Relaxed crystal structures

ThAsN (P4/nmm), relaxed in r2SCAN:
{"group": "P4/nmm", "origin": 2, "cell": {"a": 4.091, "c": 7.59}, "sites": [["Th", "2c", 0.25, 0.25, 0.3484], ["As", "2a", 0.75, 0.25, 0], ["N", "2b", 0.75, 0.25, 0.5]]}

ThSbS (P4/nmm), relaxed in r2SCAN:
{"group": "P4/nmm", "origin": 2, "cell": {"a": 4.193, "c": 8.603}, "sites": [["Th", "2c", 0.25, 0.25, 0.298], ["Sb", "2a", 0.75, 0.25, 0], ["S", "2c", 0.25, 0.25, 0.6309]]}

ThSbS (Pnma), relaxed in r2SCAN:
{"group": "Pnma", "cell": {"a": 8.311, "b": 4.33, "c": 8.72}, "sites": [["Th", "4c", 0.205, 0.25, 0.1324], ["Sb", "4c", 0.0061, 0.75, 0.3612], ["S", "4c", 0.3628, 0.25, 0.4296]]}

ThSbN (Cmcm), relaxed in r2SCAN:
{"group": "Cmcm", "cell": {"a": 4.326, "b": 15.881, "c": 4.066}, "sites": [["Th", "4c", 0, 0.1798, 0.25], ["Sb", "4c", 0, 0.438, 0.25], ["N", "4c", 0, 0.7438, 0.25]]}
